Relaxed structures: KScSTe

In KScSTe, every Sc atom was replaced by Al or In. Each began in the structure of KScSTe, and the atoms and the lattice relaxed within its symmetry.

KScSTe (Pmm2), unstable to distortion according to a learned potential, relaxed in PBEsol (VASP):
{"group": "Pmm2", "cell": {"a": 4.153, "b": 4.55, "c": 7.606}, "sites": [["K", "1d", 0.5, 0.5, 0.5415], ["S", "1c", 0.5, 0, 0.8126], ["Sc", "1a", 0, 0, 0.9844], ["Te", "1b", 0, 0.5, 0.1914]]}

KScSTe (Pmm2), unstable to distortion according to a learned potential, relaxed in revPBE (SIESTA):
{"group": "Pmm2", "cell": {"a": 4.225, "b": 4.654, "c": 7.741}, "sites": [["K", "1d", 0.5, 0.5, 0.5412], ["S", "1c", 0.5, 0, 0.8136], ["Sc", "1a", 0, 0, 0.9847], ["Te", "1b", 0, 0.5, 0.1904]]}

KAlSTe (Pmm2), unstable to distortion according to a learned potential, relaxed in PBEsol (VASP):
{"group": "Pmm2", "cell": {"a": 3.87, "b": 4.232, "c": 7.729}, "sites": [["Al", "1a", 0, 0, 0.9863], ["K", "1d", 0.5, 0.5, 0.5383], ["S", "1c", 0.5, 0, 0.8198], ["Te", "1b", 0, 0.5, 0.1854]]}

KAlSTe (Pmm2), unstable to distortion according to a learned potential, relaxed in revPBE (SIESTA):
{"group": "Pmm2", "cell": {"a": 3.956, "b": 4.34, "c": 7.838}, "sites": [["Al", "1a", 0, 0, 0.9869], ["K", "1d", 0.5, 0.5, 0.5392], ["S", "1c", 0.5, 0, 0.8206], ["Te", "1b", 0, 0.5, 0.1832]]}

KInSTe (Pmm2), unstable to distortion according to a learned potential, relaxed in PBEsol (VASP):
{"group": "Pmm2", "cell": {"a": 4.103, "b": 4.476, "c": 7.853}, "sites": [["In", "1a", 0, 0, 0.9881], ["K", "1d", 0.5, 0.5, 0.5413], ["S", "1c", 0.5, 0, 0.8023], ["Te", "1b", 0, 0.5, 0.1982]]}

KInSTe (Pmm2), unstable to distortion according to a learned potential, relaxed in revPBE (SIESTA):
{"group": "Pmm2", "cell": {"a": 4.236, "b": 4.653, "c": 7.955}, "sites": [["In", "1a", 0, 0, 0.988], ["K", "1d", 0.5, 0.5, 0.5436], ["S", "1c", 0.5, 0, 0.8002], ["Te", "1b", 0, 0.5, 0.1981]]}

KAlSTe (Pmm2), held on the lattice of KScSTe, relaxed in r2SCAN (VASP):
{"group": "Pmm2", "cell": {"a": 4.205, "b": 4.577, "c": 7.689}, "sites": [["Al", "1a", 0, 0, 0.985], ["K", "1d", 0.5, 0.5, 0.5419], ["S", "1c", 0.5, 0, 0.8302], ["Te", "1b", 0, 0.5, 0.1729]]}

KAlSTe (Pmm2), held on the lattice of KScSTe, relaxed in PBEsol (VASP):
{"group": "Pmm2", "cell": {"a": 4.153, "b": 4.55, "c": 7.606}, "sites": [["Al", "1a", 0, 0, 0.9851], ["K", "1d", 0.5, 0.5, 0.5424], ["S", "1c", 0.5, 0, 0.8269], ["Te", "1b", 0, 0.5, 0.1755]]}

KAlSTe (Pmm2), held on the lattice of KScSTe, relaxed in revPBE (SIESTA):
{"group": "Pmm2", "cell": {"a": 4.225, "b": 4.654, "c": 7.741}, "sites": [["Al", "1a", 0, 0, 0.9855], ["K", "1d", 0.5, 0.5, 0.5438], ["S", "1c", 0.5, 0, 0.8259], ["Te", "1b", 0, 0.5, 0.1747]]}
